Relaxed structures from a DFT study of interstitial H in amorphous In2O3

They can include metastable forms and reference structures, such as a clean host or a free molecule. Learned potentials proposed many of the starting structures, and made any amorphous part.

A periodic cell (1 H, 72 In and 108 O atoms, charge +1), relaxed in r2SCAN:
181
Lattice="13.5484 0 0 0 13.5484 0 0 0 13.5484" pbc="T T T"
O 5.293 4.718 0.086
In 9.656 6.326 0.069
In 0.588 2.648 0.211
O 10.891 10.916 0.243
In 3.834 11.28 0.356
In 11.237 3.629 0.741
In 12.851 6.677 0.651
O 9.819 8.225 0.926
O 0.66 11.379 0.883
O 12.801 8.767 1.034
O 1.289 0.901 1.116
O 2.743 9.54 1.135
O 3.062 6.35 1.247
In 6.814 5.467 1.342
In 4.324 8.087 1.283
O 5.64 11.119 1.344
In 12.272 12.08 1.289
In 9.18 10.281 1.386
O 4.542 2.339 1.53
O 11.183 5.646 1.504
In 9.319 0.712 1.605
O 8.215 12.489 1.641
In 3.755 4.386 1.651
In 3.272 0.648 1.771
O 6.241 7.404 1.811
O 12.986 3.09 1.961
O 8.653 5.164 2.148
O 10.311 2.546 2.201
O 0.508 6.076 2.177
O 11.248 0.028 2.279
O 3.043 12.166 2.299
O 7.793 1.922 2.547
In 1.573 10.755 2.745
O 5.541 4.537 2.917
O 2.253 3.84 3.024
In 12.223 9.225 3.025
O 7.772 10.153 3.027
In 6.607 12.041 3.003
O 5.207 0.119 3.13
In 5.919 2.187 3.24
In 10.103 6.363 3.241
In 1.861 7.186 3.18
O 10.435 10.249 3.162
O 13.001 11.271 3.249
In 11.974 1.731 3.378
In 0.255 4.463 3.399
O 3.705 8.024 3.375
In 7.036 8.295 3.445
In 8.931 3.422 3.574
O 0.751 8.933 3.625
O 11.775 7.393 3.911
H 1.586 0.674 3.975
O 2.554 0.837 3.976
O 8.732 7.505 4.286
In 3.778 12.497 4.328
O 5.349 10.936 4.355
O 13.247 0.554 4.609
O 10.163 4.798 4.616
O 2.688 10.663 4.627
In 2.926 2.99 4.742
O 12.78 3.263 4.697
In 9.106 10.739 4.683
O 4.823 2.316 4.944
O 7.278 3.712 4.897
O 0.947 6.161 4.928
O 7.724 12.476 4.896
O 10.152 1.929 4.965
In 5.814 5.335 4.967
O 5.926 7.499 5.015
In 12.366 12.267 5.031
In 4.328 9.118 5.052
O 3.846 4.868 5.541
O 10.383 12.153 5.584
In 1.114 9.557 5.66
In 12.449 6.904 5.782
In 9.146 0.319 5.867
In 11.215 3.675 6.022
O 0.408 11.407 6.009
O 7.931 9.725 6.093
In 6.179 11.453 6.2
O 1.662 2.684 6.304
In 8.314 7.536 6.328
O 2.664 8.296 6.327
O 4.616 13.047 6.3
In 2.555 6.215 6.36
In 0.03 1.333 6.528
O 12.939 8.736 6.547
In 5.505 1.559 6.689
O 7.137 5.77 6.843
O 7.55 1.312 6.904
In 7.835 3.692 6.926
O 5.012 9.799 6.938
O 10.359 7.422 7.022
O 12.228 5.345 7.103
O 12.404 13.166 7.277
O 12.357 2.66 7.593
O 9.755 3.893 7.623
O 5.978 3.4 7.749
O 1.774 5.147 7.935
O 1.373 0.351 7.976
In 2.669 3.122 8.037
In 0.47 11.885 8.007
O 7.086 11.983 7.961
In 3.368 13.112 8.012
O 9.727 0.456 8.08
In 11.48 9.07 8.089
O 4.051 1.569 8.175
In 7.874 10.079 8.245
O 2.457 11.087 8.227
O 4.221 6.84 8.279
In 3.542 8.969 8.25
O 9.92 10.492 8.288
O 7.789 7.962 8.359
In 10.928 12.339 8.527
In 13.432 4.417 8.646
In 10.623 5.929 8.567
In 6.246 6.391 8.721
In 7.763 0.168 8.866
O 12.518 10.753 8.941
In 10.684 2.365 8.994
O 11.952 7.496 9.358
O 1.829 8.046 9.43
O 1.158 2.887 9.532
In 5.508 3.017 9.748
O 3.611 4.004 9.685
O 11.586 4.311 9.724
In 2.709 6.119 9.665
In 0.536 0.933 9.94
O 12.013 1.091 10.07
O 6.396 1.152 10.086
O 9.165 6.019 10.08
O 4.16 9.725 10.058
O 3.637 12.99 10.056
O 9.075 2.542 10.321
O 6.428 4.848 10.334
O 7.545 9.962 10.335
O 0.784 12.374 10.252
In 2.728 11.163 10.39
O 0.472 5.603 10.454
In 8.471 7.943 10.489
O 6.363 7.523 10.597
In 0.084 7.743 10.583
O 10.818 12.255 10.726
O 8.159 12.872 10.789
In 12.663 11.404 11.052
In 2.625 3.051 11.327
In 8.431 4.42 11.299
O 10 9.145 11.25
In 9.125 11.086 11.314
In 5.712 9.496 11.377
In 4.917 0.043 11.507
O 4.511 2.211 11.615
In 12.153 4.937 11.608
O 3.478 5.884 11.577
In 8.107 1.217 11.726
O 1.349 1.416 11.847
O 13.051 9.536 11.768
In 11.406 0.711 12.024
In 5.548 6.216 12.034
O 5.267 11.455 12.146
O 2.199 11.056 12.366
O 11.572 6.904 12.478
O 7.524 3.036 12.605
O 10.233 4.515 12.598
O 0.921 7.535 12.678
O 12.81 12.862 12.732
O 12.233 2.502 12.796
O 7.714 6.009 12.857
O 5.012 8.17 12.871
In 11.233 8.994 12.944
O 6.413 0.509 12.983
In 1.989 5.806 13.013
In 1.385 13.084 13.023
O 9.656 0.756 13.089
O 8.141 10.53 13.083
O 13.509 4.848 13.212
In 5.676 2.587 13.312
O 3.539 13.341 13.311
O 2.43 3.722 13.355
In 1.011 9.532 13.371
In 6.868 12.066 13.49

A periodic cell (1 H, 72 In and 108 O atoms, charge +1), relaxed in HSE06:
181
Lattice="13.5484 0 0 0 13.5484 0 0 0 13.5484" pbc="T T T"
O 5.301 4.712 0.083
In 9.654 6.327 0.094
In 0.582 2.636 0.21
O 10.921 10.894 0.3
In 3.837 11.273 0.349
In 11.256 3.639 0.747
In 12.847 6.669 0.661
O 9.799 8.239 0.897
O 0.66 11.367 0.887
O 12.808 8.745 1.043
O 1.321 0.903 1.086
O 2.752 9.543 1.103
O 3.047 6.319 1.216
In 6.808 5.47 1.349
In 4.295 8.053 1.268
In 12.286 12.089 1.296
In 9.189 10.282 1.399
O 5.632 11.163 1.351
O 4.543 2.325 1.497
O 11.173 5.653 1.52
In 9.322 0.725 1.595
In 3.757 4.378 1.64
O 8.205 12.519 1.674
In 3.284 0.626 1.756
O 6.207 7.389 1.831
O 12.997 3.082 1.965
O 11.263 0.057 2.244
O 10.303 2.561 2.194
O 8.639 5.179 2.165
O 0.49 6.067 2.197
O 3.031 12.16 2.3
O 7.794 1.928 2.573
In 1.565 10.751 2.739
O 5.532 4.519 2.904
O 2.278 3.839 3.04
In 12.209 9.224 3.017
O 7.767 10.136 3.024
In 6.607 12.031 3.02
O 5.202 0.109 3.122
In 5.903 2.165 3.204
In 1.818 7.191 3.192
O 10.415 10.21 3.187
O 12.988 11.272 3.248
In 10.102 6.345 3.271
O 3.645 8.036 3.348
In 11.952 1.741 3.386
In 0.276 4.433 3.391
In 7.042 8.278 3.444
In 8.921 3.425 3.581
O 0.73 8.943 3.629
O 11.748 7.41 3.941
H 1.608 0.682 3.969
O 2.572 0.836 3.966
O 8.697 7.45 4.308
In 3.778 12.486 4.317
O 5.336 10.93 4.359
O 13.211 0.567 4.635
O 10.165 4.779 4.619
O 2.664 10.667 4.618
O 12.76 3.28 4.682
In 9.094 10.745 4.688
In 2.952 2.987 4.753
O 4.849 2.322 4.928
O 7.291 3.779 4.916
In 5.803 5.347 4.947
O 0.939 6.159 4.931
O 7.711 12.448 4.911
O 10.142 1.927 4.963
O 5.87 7.492 4.959
In 4.301 9.107 5.029
In 12.368 12.268 5.031
O 3.847 4.879 5.542
O 10.381 12.179 5.527
In 1.108 9.55 5.659
In 12.455 6.897 5.785
In 9.145 0.318 5.863
In 11.214 3.674 6.028
O 0.365 11.372 6.028
O 7.959 9.707 6.103
In 6.151 11.434 6.21
O 1.671 2.673 6.294
In 2.532 6.201 6.349
O 2.651 8.277 6.324
O 4.602 13.035 6.292
In 8.347 7.541 6.354
In 0.022 1.335 6.541
O 12.963 8.703 6.569
In 5.516 1.563 6.673
O 7.54 1.273 6.886
In 7.833 3.745 6.928
O 7.133 5.811 6.872
O 4.971 9.787 6.907
O 12.233 5.349 7.111
O 10.37 7.423 7.054
O 12.407 13.163 7.307
O 12.348 2.662 7.594
O 9.752 3.892 7.619
O 6.011 3.373 7.756
O 1.789 5.139 7.941
O 1.365 0.358 7.979
In 2.647 3.101 8.045
In 0.47 11.888 8.01
O 7.08 11.956 7.953
In 3.359 13.123 8.001
O 9.721 0.447 8.078
O 4.04 1.57 8.12
In 11.514 9.076 8.095
In 3.544 8.96 8.247
In 7.925 10.092 8.249
O 2.451 11.11 8.236
O 4.247 6.856 8.318
O 9.959 10.502 8.263
O 7.809 7.986 8.377
In 10.642 5.946 8.588
In 10.935 12.352 8.556
In 13.435 4.43 8.659
In 6.263 6.424 8.742
In 7.747 0.156 8.833
In 10.677 2.377 9.002
O 12.539 10.751 8.95
O 11.965 7.517 9.378
O 1.845 8.027 9.422
O 1.137 2.881 9.522
In 5.523 3.03 9.747
O 3.601 3.964 9.695
O 11.596 4.332 9.73
In 2.733 6.112 9.658
In 0.502 0.935 9.933
O 3.689 12.976 10.032
O 11.99 1.108 10.097
O 6.406 1.162 10.062
O 9.185 6.037 10.101
O 4.152 9.729 10.051
O 0.782 12.39 10.247
O 9.091 2.576 10.332
O 6.431 4.861 10.331
O 7.549 9.973 10.336
In 2.742 11.183 10.383
O 0.465 5.618 10.454
In 8.487 7.96 10.492
O 6.394 7.529 10.622
In 0.114 7.755 10.574
O 10.837 12.229 10.734
O 8.202 12.896 10.739
In 12.685 11.397 11.049
In 2.628 3.005 11.322
In 8.441 4.433 11.312
O 9.984 9.166 11.273
In 9.115 11.105 11.314
In 5.704 9.495 11.362
In 4.934 0.033 11.5
O 4.518 2.192 11.608
In 12.136 5.004 11.603
O 3.486 5.901 11.566
In 8.118 1.222 11.693
O 1.349 1.394 11.821
O 13.053 9.536 11.774
In 5.553 6.222 12.039
In 11.412 0.7 12.051
O 5.281 11.442 12.157
O 2.187 11.061 12.347
O 11.559 6.917 12.506
O 7.514 3.025 12.571
O 10.251 4.527 12.612
O 0.925 7.535 12.672
O 12.819 12.85 12.73
O 12.234 2.456 12.854
O 7.722 5.989 12.882
O 5.032 8.168 12.875
In 11.23 8.999 12.949
O 6.425 0.504 12.951
In 1.98 5.799 12.978
In 1.391 13.079 13.011
O 9.644 0.749 13.077
O 8.18 10.607 13.104
O 13.481 4.856 13.203
In 5.68 2.589 13.287
O 2.398 3.72 13.316
O 3.542 13.319 13.303
In 1.008 9.531 13.367
In 6.864 12.085 13.519

A periodic cell (72 In and 108 O atoms), relaxed in r2SCAN:
180
Lattice="13.5484 0 0 0 13.5484 0 0 0 13.5484" pbc="T T T"
In 0.512 2.586 0.149
O 5.265 4.714 0.08
In 9.636 6.362 0.143
In 3.899 11.301 0.339
In 12.868 6.666 0.644
O 11.024 10.856 0.552
O 0.795 11.388 0.744
In 11.266 3.681 0.77
O 1.089 0.754 0.96
O 12.877 8.746 1.025
O 9.853 8.28 1.069
O 2.793 9.537 1.115
O 3.061 6.326 1.204
In 12.47 12.229 1.215
In 6.799 5.47 1.345
In 4.333 8.063 1.288
O 5.738 11.089 1.342
In 9.2 10.374 1.412
O 4.473 2.278 1.508
O 11.198 5.681 1.529
In 9.339 0.745 1.619
In 3.017 0.668 1.734
In 3.754 4.374 1.663
O 8.284 12.485 1.681
O 6.267 7.433 1.825
O 13.026 3.087 1.978
O 8.668 5.24 2.127
O 0.534 6.034 2.149
O 10.327 2.566 2.22
O 3.166 12.159 2.234
O 11.27 13.547 2.318
O 7.797 2.002 2.485
In 1.688 10.758 2.683
O 5.549 4.534 2.88
O 2.276 3.819 3.017
In 12.288 9.284 2.969
In 6.713 11.963 3.045
O 8 10.139 3.129
O 13.187 11.314 3.056
In 5.897 2.089 3.171
In 1.835 7.194 3.161
O 5.455 0.044 3.272
In 10.126 6.424 3.251
In 11.977 1.746 3.38
In 0.299 4.432 3.416
O 3.68 8.027 3.363
In 7.078 8.312 3.464
In 8.929 3.471 3.571
O 0.789 8.968 3.626
O 2.728 0.833 3.83
O 10.798 10.527 3.772
O 11.799 7.472 3.883
O 8.757 7.528 4.335
O 5.394 10.884 4.348
In 3.824 12.595 4.275
O 10.245 4.826 4.567
In 2.925 2.767 4.651
O 12.8 3.231 4.704
O 2.674 10.758 4.655
In 12.127 12.078 4.705
O 12.81 0.465 4.803
O 4.937 2.47 4.932
O 7.342 3.835 4.917
O 0.923 6.14 4.886
O 10.051 2.003 4.981
In 5.763 5.299 4.953
O 5.918 7.488 4.986
In 4.318 9.12 5.038
In 9.158 10.748 4.963
O 7.823 12.444 4.974
O 3.809 4.842 5.526
In 12.485 6.886 5.728
In 1.094 9.641 5.657
In 9.145 0.386 5.931
In 11.216 3.677 6.011
O 0.051 11.365 6.004
O 10.432 12.216 6.026
O 1.638 2.653 6.234
O 7.864 9.688 6.159
In 6.161 11.452 6.213
In 2.533 6.202 6.313
O 2.641 8.296 6.28
O 4.677 13.073 6.288
In 8.287 7.513 6.363
In 0.016 1.287 6.52
O 13.036 8.639 6.609
In 5.505 1.607 6.667
O 7.532 1.347 6.939
In 7.821 3.732 6.946
O 7.107 5.796 6.888
O 5 9.791 6.929
O 10.346 7.426 7.016
O 12.221 5.355 7.077
O 12.323 2.659 7.573
O 9.745 3.938 7.621
O 1.488 0.284 7.827
O 5.964 3.442 7.764
O 1.745 5.147 7.9
In 2.647 3.119 7.959
In 0.485 11.855 7.96
O 7.092 11.977 7.974
In 3.423 13.105 7.974
O 12.585 13.411 8
O 9.706 0.503 8.131
In 11.502 9.02 8.061
O 2.438 11.03 8.148
O 4.065 1.595 8.166
In 3.532 8.925 8.21
O 4.21 6.822 8.282
In 7.824 10.056 8.293
O 9.892 10.407 8.342
O 7.796 7.948 8.408
In 10.872 12.282 8.354
In 10.594 5.929 8.542
In 13.404 4.394 8.623
In 6.232 6.393 8.757
In 7.736 0.185 8.875
O 12.539 10.68 8.881
In 10.625 2.397 9.007
O 1.101 2.802 9.399
O 11.916 7.478 9.4
O 1.84 8.054 9.434
In 2.683 6.091 9.645
In 0.312 0.865 9.724
In 5.453 3.023 9.742
O 3.53 3.979 9.676
O 11.559 4.358 9.703
O 4.223 9.717 9.978
O 3.723 12.898 9.993
O 6.367 1.166 10.094
O 9.172 6.026 10.114
O 11.933 1.39 10.26
O 8.985 2.602 10.315
In 2.738 11.105 10.301
O 0.822 12.355 10.286
O 6.379 4.85 10.366
O 0.469 5.598 10.435
O 7.544 9.954 10.379
In 8.493 7.946 10.532
O 6.376 7.523 10.625
In 0.092 7.752 10.555
O 10.814 12.272 10.632
O 8.127 12.894 10.793
In 12.636 11.359 10.934
In 2.518 2.918 11.231
In 9.13 11.119 11.248
In 8.397 4.445 11.34
O 10.004 9.175 11.33
In 5.69 9.487 11.378
In 4.912 0.024 11.49
O 4.45 2.185 11.588
In 12.062 5.059 11.564
O 3.464 5.94 11.557
O 1.219 1.346 11.695
In 8.066 1.254 11.724
O 13.051 9.533 11.762
In 5.516 6.216 12.035
In 11.332 0.656 12.051
O 5.323 11.457 12.161
O 2.32 10.954 12.284
O 11.512 6.954 12.532
O 7.475 3.054 12.637
O 10.216 4.548 12.625
O 0.91 7.495 12.658
O 12.757 12.779 12.651
In 1.388 13.012 12.777
O 7.71 6.043 12.883
O 5.02 8.17 12.881
O 6.384 0.518 12.983
O 12.122 2.35 12.981
In 1.967 5.743 12.97
In 11.258 9.04 13.011
O 9.563 0.654 13.094
O 8.261 10.631 13.09
O 13.399 4.813 13.168
In 5.605 2.577 13.294
O 2.345 3.655 13.261
In 1.076 9.512 13.314
O 3.488 13.347 13.25
In 6.92 12.106 13.496

A periodic cell (72 In and 108 O atoms), relaxed in HSE06:
180
Lattice="13.5484 0 0 0 13.5484 0 0 0 13.5484" pbc="T T T"
O 5.275 4.727 0.087
In 9.641 6.354 0.146
In 0.515 2.625 0.163
In 3.885 11.306 0.338
O 10.995 10.817 0.593
In 12.87 6.662 0.658
O 0.764 11.386 0.744
In 11.247 3.679 0.787
O 1.121 0.802 0.932
O 9.808 8.282 1.002
O 12.862 8.733 1.046
O 2.787 9.547 1.096
O 3.056 6.311 1.182
In 12.432 12.195 1.223
In 4.312 8.054 1.281
In 9.131 10.335 1.335
O 5.725 11.111 1.342
In 6.8 5.508 1.352
O 4.49 2.284 1.495
O 11.19 5.682 1.534
In 9.332 0.739 1.607
In 3.023 0.666 1.717
In 3.778 4.394 1.684
O 8.267 12.488 1.665
O 6.255 7.462 1.841
O 13.011 3.084 1.977
O 8.657 5.235 2.141
O 10.309 2.564 2.222
O 0.519 6.038 2.179
O 3.139 12.16 2.221
O 11.269 0.025 2.27
O 7.796 1.974 2.526
In 1.667 10.763 2.674
O 5.55 4.579 2.872
O 2.291 3.814 3.022
In 12.283 9.267 2.994
In 5.884 2.017 3.145
O 8.046 10.116 3.115
O 13.173 11.317 3.061
In 6.734 11.928 3.052
In 1.806 7.2 3.181
In 10.124 6.378 3.281
O 3.639 8.031 3.345
O 5.465 13.542 3.265
In 11.95 1.739 3.391
In 0.31 4.41 3.406
In 7.095 8.306 3.481
In 8.908 3.453 3.589
O 0.776 8.975 3.636
O 2.772 0.829 3.804
O 11.784 7.446 3.901
O 10.884 10.467 3.95
O 5.413 10.852 4.348
In 3.829 12.572 4.253
O 8.735 7.466 4.353
In 2.938 2.746 4.644
O 10.229 4.789 4.579
O 2.677 10.748 4.626
O 12.78 3.241 4.683
O 12.796 0.463 4.813
In 12.164 12.055 4.763
O 4.951 2.453 4.899
O 7.345 3.884 4.94
In 5.758 5.317 4.927
O 0.927 6.137 4.896
O 5.881 7.486 4.947
O 10.044 1.992 4.984
In 4.308 9.103 5.024
In 9.174 10.76 4.986
O 7.828 12.418 4.971
O 3.822 4.854 5.522
In 12.504 6.882 5.737
In 1.109 9.633 5.657
In 9.144 0.385 5.939
In 11.218 3.672 6.019
O 0.105 11.364 6.027
O 10.433 12.247 6.035
O 1.649 2.624 6.216
O 7.894 9.667 6.159
In 6.141 11.436 6.216
In 2.53 6.187 6.309
O 2.64 8.28 6.284
O 4.665 13.053 6.273
In 8.329 7.512 6.39
In 0.009 1.279 6.528
In 5.516 1.617 6.645
O 13.042 8.638 6.596
O 7.518 1.304 6.924
O 7.117 5.832 6.921
O 4.967 9.786 6.91
In 7.825 3.786 6.953
O 12.228 5.356 7.084
O 10.358 7.421 7.055
O 12.319 2.657 7.569
O 9.748 3.936 7.625
O 1.48 0.286 7.835
O 5.999 3.415 7.766
O 1.759 5.131 7.897
In 2.621 3.093 7.959
In 0.493 11.852 7.986
O 7.099 11.957 7.955
In 3.415 13.115 7.956
O 12.588 13.399 7.999
O 9.693 0.507 8.144
O 4.055 1.597 8.101
In 11.532 9.024 8.061
In 3.531 8.925 8.22
O 2.444 11.046 8.174
O 4.231 6.839 8.317
In 7.869 10.065 8.284
O 9.924 10.411 8.309
O 7.81 7.969 8.422
In 10.871 12.299 8.369
In 13.408 4.401 8.633
In 10.618 5.939 8.574
In 6.244 6.429 8.775
In 7.714 0.176 8.855
O 12.553 10.676 8.885
In 10.62 2.4 9.015
O 1.081 2.796 9.388
O 11.938 7.496 9.406
O 1.839 8.023 9.42
In 2.697 6.08 9.634
In 0.297 0.86 9.723
In 5.461 3.041 9.736
O 3.519 3.943 9.671
O 11.574 4.366 9.719
O 4.198 9.707 10
O 3.76 12.903 9.967
O 6.368 1.184 10.073
O 9.182 6.043 10.129
O 11.916 1.364 10.256
O 9.005 2.631 10.332
In 2.76 11.138 10.312
O 0.806 12.354 10.276
O 6.377 4.868 10.358
O 0.469 5.597 10.434
O 7.539 9.969 10.361
In 8.5 7.961 10.531
O 6.4 7.535 10.649
In 0.11 7.745 10.559
O 10.811 12.235 10.623
O 8.143 12.922 10.767
In 12.634 11.359 10.933
In 2.514 2.89 11.221
In 9.111 11.134 11.233
In 8.402 4.458 11.345
O 9.974 9.187 11.358
In 5.689 9.494 11.374
In 4.907 0.038 11.484
O 3.475 5.948 11.54
O 4.45 2.184 11.581
In 12.073 5.048 11.588
O 1.228 1.317 11.661
In 8.072 1.266 11.7
O 13.038 9.539 11.771
In 5.517 6.228 12.039
In 11.359 0.7 12.079
O 5.302 11.457 12.163
O 2.291 10.981 12.279
O 11.522 6.945 12.546
O 7.456 3.053 12.6
O 10.223 4.553 12.639
O 0.924 7.512 12.655
O 12.735 12.787 12.666
In 1.371 13.024 12.792
In 1.98 5.754 12.945
O 7.717 6.031 12.901
O 5.031 8.173 12.887
O 6.381 0.53 12.956
O 12.147 2.42 12.953
In 11.257 9.026 13.008
O 9.578 0.714 13.085
O 8.215 10.68 13.054
O 2.326 3.66 13.212
O 13.425 4.851 13.174
O 3.482 13.342 13.248
In 5.598 2.603 13.27
In 1.065 9.524 13.309
In 6.878 12.135 13.505

A periodic cell (1 H, 72 In and 108 O atoms, charge +1), relaxed in r2SCAN:
181
Lattice="13.5484 0 0 0 13.5484 0 0 0 13.5484" pbc="T T T"
O 5.26 4.739 0.072
In 9.644 6.371 0.103
In 0.553 2.686 0.215
In 3.884 11.318 0.332
O 10.996 10.862 0.534
In 12.911 6.673 0.632
O 0.784 11.428 0.75
In 11.196 3.693 0.835
O 1.104 0.833 0.957
O 9.849 8.269 1.02
O 12.871 8.754 1.036
O 2.785 9.556 1.114
O 3.059 6.338 1.231
In 12.442 12.21 1.221
In 6.818 5.473 1.33
In 4.34 8.085 1.289
O 5.731 11.085 1.311
In 9.172 10.371 1.379
O 4.484 2.296 1.509
O 11.21 5.723 1.491
In 9.326 0.726 1.638
O 8.273 12.477 1.635
In 3.033 0.684 1.734
In 3.776 4.389 1.68
O 6.27 7.428 1.828
O 12.974 3.105 1.984
O 8.697 5.22 2.097
O 10.318 2.539 2.246
O 0.488 6.061 2.213
O 3.157 12.17 2.234
O 11.264 13.542 2.326
O 7.806 1.984 2.516
In 1.69 10.766 2.693
O 5.573 4.542 2.879
O 2.263 3.815 2.998
In 12.304 9.276 2.985
In 6.703 11.964 3.005
O 8.002 10.137 3.109
O 13.19 11.306 3.058
O 5.445 0.044 3.242
In 5.899 2.084 3.167
In 10.147 6.419 3.244
In 1.848 7.193 3.168
In 11.967 1.731 3.411
In 0.294 4.436 3.444
O 3.679 8.06 3.357
In 7.085 8.308 3.464
In 8.924 3.468 3.586
O 0.8 8.967 3.65
O 2.731 0.846 3.828
O 10.808 10.525 3.767
O 11.782 7.5 3.946
O 8.74 7.471 4.325
O 5.4 10.908 4.337
In 3.823 12.611 4.271
O 10.293 4.803 4.527
In 2.933 2.778 4.642
O 12.826 3.204 4.724
O 2.677 10.775 4.676
In 12.121 12.071 4.701
O 12.844 0.44 4.796
O 4.945 2.474 4.928
O 7.357 3.853 4.931
In 5.782 5.317 4.945
O 0.946 6.149 4.91
In 9.165 10.764 4.94
O 7.832 12.466 4.937
O 10.072 1.996 4.986
O 5.906 7.508 4.983
In 4.347 9.15 5.018
O 3.827 4.849 5.519
In 1.119 9.62 5.672
In 12.501 6.89 5.771
In 9.143 0.395 5.941
In 11.22 3.674 6.011
O 13.512 11.262 6.028
O 10.426 12.224 6.024
O 7.892 9.688 6.131
O 1.655 2.664 6.233
In 6.207 11.513 6.177
In 2.565 6.213 6.312
O 2.701 8.317 6.309
O 4.695 13.092 6.275
In 8.317 7.516 6.363
In 0.032 1.296 6.503
In 5.51 1.627 6.672
O 13.226 8.51 6.806
O 7.093 5.812 6.884
O 5.094 9.831 6.917
O 7.537 1.369 6.951
In 7.813 3.747 6.964
O 10.383 7.433 7.006
O 12.213 5.338 7.092
O 12.32 2.643 7.564
O 9.745 3.943 7.62
O 1.499 0.24 7.777
O 5.947 3.466 7.769
O 1.73 5.167 7.89
In 0.483 11.835 7.943
In 2.662 3.134 7.95
O 7.132 11.998 7.952
In 3.437 13.104 7.954
O 12.595 13.41 7.993
O 9.709 0.501 8.139
In 11.518 9.018 8.079
O 2.45 10.99 8.133
O 4.067 1.6 8.175
In 3.655 8.992 8.158
O 4.151 6.86 8.322
In 7.827 10.061 8.261
In 10.878 12.275 8.349
O 7.785 7.955 8.388
O 9.894 10.397 8.352
In 13.396 4.364 8.612
In 10.592 5.913 8.569
H 0.947 8.002 8.558
In 6.21 6.39 8.75
In 7.747 0.19 8.9
O 12.528 10.687 8.884
In 10.615 2.384 8.989
O 1.104 2.774 9.361
O 11.876 7.452 9.386
O 1.505 8.02 9.361
In 2.615 6.061 9.65
In 0.309 0.842 9.686
In 5.441 3.025 9.744
O 3.509 3.989 9.69
O 11.564 4.324 9.72
O 3.778 12.842 9.954
O 6.374 1.176 10.096
O 9.111 6.015 10.074
O 4.034 9.556 10.08
O 11.947 1.412 10.249
O 0.811 12.336 10.246
O 9 2.603 10.332
In 2.699 11.119 10.301
O 6.352 4.859 10.365
O 7.515 9.966 10.35
O 0.496 5.511 10.466
In 8.47 7.947 10.51
O 6.353 7.54 10.596
O 10.805 12.276 10.623
O 8.119 12.898 10.836
In 13.326 7.556 10.851
In 12.623 11.373 10.941
In 2.498 2.885 11.216
In 9.13 11.104 11.221
In 8.379 4.452 11.326
O 9.989 9.143 11.331
In 5.66 9.487 11.359
In 4.915 0.028 11.472
O 3.461 6.06 11.519
O 4.439 2.172 11.566
O 1.201 1.323 11.659
In 8.077 1.266 11.748
In 12.142 4.651 11.66
O 13.015 9.556 11.803
In 5.521 6.237 12.027
In 11.379 0.751 12.064
O 5.294 11.453 12.128
O 2.295 11 12.289
O 11.685 6.939 12.422
O 7.452 3.07 12.631
O 10.202 4.56 12.65
O 0.968 7.523 12.692
O 12.743 12.835 12.665
O 12.177 2.615 12.825
In 1.379 13.05 12.806
O 7.714 6.059 12.857
O 5.044 8.182 12.892
O 6.382 0.523 12.978
In 2.035 5.755 12.969
In 11.245 9.034 13.022
O 9.633 0.798 13.12
O 8.244 10.615 13.058
O 2.419 3.653 13.241
O 0.003 4.852 13.214
In 5.579 2.59 13.275
In 1.068 9.55 13.319
O 3.491 13.368 13.251
In 6.904 12.095 13.447
